Relaxed structures: I41/amd Sn(100) on Fm-3m Co(111)

2 cells of Sn(100) on 7 of Co(111), with [01-1] along [2-31]; the film is strained by +2.9% and −2.8% in the plane and +0.5% along its normal. The learned potential PET-MAD placed the film on the substrate, for up to three pairs of terminations. DFT then relaxed up to 6 Å on each side of the interface, with the rest of the substrate held and the rest of the film rigid, and the same atoms of each slab alone.

The interface (Co42Sn16), relaxed in r2SCAN+rVV10:
58
Lattice="-1.2382 6.4341 0 -4.953 -4.2894 0 0 0 34.56" pbc="T T F"
Co -4.953 -1.43 6.693
Co -2.477 -1.43 6.693
Co -3.715 0.715 6.693
Co -1.238 0.715 6.693
Co -4.953 2.86 6.693
Co -2.477 2.86 6.693
Co -1.238 5.004 6.693
Co -4.953 -2.86 8.715
Co -3.715 -0.715 8.715
Co -1.238 -0.715 8.715
Co -4.953 1.43 8.715
Co -2.477 1.43 8.715
Co -3.715 3.574 8.715
Co -1.238 3.575 8.715
Co -3.715 -2.145 10.737
Co -4.953 0 10.737
Co -2.477 0 10.737
Co 0 0 10.737
Co -3.715 2.145 10.737
Co -1.238 2.145 10.737
Co -2.477 4.289 10.737
Co -4.954 -1.43 12.745
Co -2.48 -1.434 12.75
Co -3.712 0.713 12.748
Co -1.238 0.715 12.743
Co -1.232 5.001 12.747
Co -4.95 2.856 12.756
Co -2.474 2.863 12.757
Co -1.228 -0.719 14.748
Co -4.952 -2.844 14.764
Co -3.722 -0.716 14.78
Co -4.944 1.425 14.793
Co -2.481 1.431 14.776
Co -3.708 3.576 14.805
Co -1.227 3.578 14.799
Co -2.458 -0.028 16.703
Co -0.007 0.03 16.704
Co -1.257 2.124 16.75
Co -3.718 -2.142 16.763
Co -4.936 0.002 16.81
Co -3.717 2.146 16.798
Co -2.449 4.316 16.762
Sn -5.1 -1.642 19.031
Sn -2.722 0.899 19.029
Sn -3.618 3.732 19.04
Sn -1.124 5.496 19.023
Sn -3.004 0.305 21.97
Sn -5.746 1.788 21.963
Sn -0.536 2.535 21.981
Sn -3.28 3.85 21.987
Sn -5.14 -1.486 24.944
Sn -2.664 0.659 24.944
Sn -3.613 3.59 24.942
Sn -1.137 5.734 24.942
Sn -5.411 -1.717 27.898
Sn -2.935 0.428 27.898
Sn -5.822 1.681 27.896
Sn -3.345 3.826 27.896

The strained slab of I41/amd Sn(100) alone (Sn16), relaxed in r2SCAN+rVV10:
16
Lattice="-1.2382 6.4341 0 -4.953 -4.2894 0 0 0 22.4" pbc="T T F"
Sn -5.378 -1.677 6.749
Sn -2.897 0.463 6.75
Sn -5.846 1.641 6.749
Sn -3.373 3.783 6.75
Sn -5.33 -1.682 9.709
Sn -2.861 0.461 9.709
Sn -5.894 1.647 9.708
Sn -3.411 3.788 9.709
Sn -5.136 -1.485 12.677
Sn -2.66 0.66 12.677
Sn -3.609 3.591 12.676
Sn -1.133 5.736 12.676
Sn -5.407 -1.716 15.631
Sn -2.931 0.429 15.631
Sn -5.818 1.682 15.63
Sn -3.341 3.827 15.63
